Relaxed structures: Ca3AsSb

The amount of La in strained Ca3AsSb was varied, by putting it in place of one Ca atom (6-fold site) in cells of 30, 20 and 10 atoms. In each cell the atoms and the lattice normal to the strained plane relaxed.

Ca3AsSb (Pmm2), under -1% of biaxial strain in the (001) plane (on the ordered crystal's own axes), relaxed in PBE (VASP):
{"group": "Pmm2", "cell": {"a": 4.745, "b": 5.235, "c": 7.285}, "sites": [["As", "1b", 0, 0.5, 0.1004], ["Ca", "1a", 0, 0, 0.9191], ["Ca", "1d", 0.5, 0.5, 0.3565], ["Ca", "1d", 0.5, 0.5, 0.8543], ["Sb", "1c", 0.5, 0, 0.6258]]}

La substituting for Ca (6-fold site) in Ca3AsSb (Pmm2), under -1% of biaxial strain in the (001) plane (on the ordered crystal's own axes), 5.56% La, spin-polarized, relaxed in PBE (VASP):
30
Lattice="-4.7456 -5.2347 -7.3011 -4.7456 5.2347 -7.3011 9.4891 5.2347 -7.2997" pbc="T T T"
Sb 2.347 5.228 -17.366
Ca 2.358 2.617 -15.671
Ca 2.364 7.852 -15.743
Ca -2.371 2.617 -15.583
Ca 0.019 5.222 -15.165
As 4.738 2.617 -13.888
As 4.724 7.852 -13.863
As -4.748 2.617 -13.848
As 0.001 2.617 -13.842
Ca -2.379 2.617 -11.982
Ca 2.389 2.617 -12.033
La 2.388 7.852 -11.994
Sb 7.092 5.241 -10.065
Sb -2.364 0.001 -10.03
Sb 2.385 -0.012 -10.04
Sb -2.364 5.233 -10.03
Sb 2.385 5.246 -10.04
Ca -2.366 -2.617 -8.36
Ca -2.357 2.617 -8.367
Ca 2.367 2.617 -8.353
Ca -4.763 -0.011 -7.917
Ca -0.005 -0.009 -7.867
Ca -0.005 5.243 -7.867
Ca 4.764 5.247 -7.864
As 0.01 2.617 -6.574
As 4.759 2.617 -6.541
Ca -2.394 -2.617 -4.732
Ca -2.343 2.617 -4.704
Ca 2.336 2.617 -4.683
Ca -0.017 0.011 -0.616

La substituting for Ca (6-fold site) in Ca3AsSb (Pmm2), under -1% of biaxial strain in the (001) plane (on the ordered crystal's own axes), 8.33% La, spin-polarized, relaxed in PBE (VASP):
20
Lattice="9.4898 0 0 -4.7449 -5.2347 7.3136 4.7449 -5.2347 -7.3136" pbc="T T T"
Sb 7.117 -5.244 -2.762
Sb 2.372 -5.246 -2.749
Ca 7.117 -7.852 -1.064
Ca 2.372 -2.617 -1.06
Ca 7.117 -2.617 -1.134
Ca 2.372 -7.852 -0.987
Ca 4.766 -5.246 -0.564
Ca 9.469 -5.246 -0.564
As -0.005 -7.852 0.744
As 4.75 -7.852 0.744
As -0.017 -2.617 0.74
As 4.762 -2.617 0.74
Ca 2.372 -7.852 2.585
Ca 7.117 -7.852 2.57
Ca 2.372 -2.617 2.598
La 7.117 -2.617 2.594
Sb -2.372 -5.223 4.565
Sb 2.372 -5.226 4.551
Ca 0.021 -5.223 6.749
Ca 4.724 -5.223 6.749
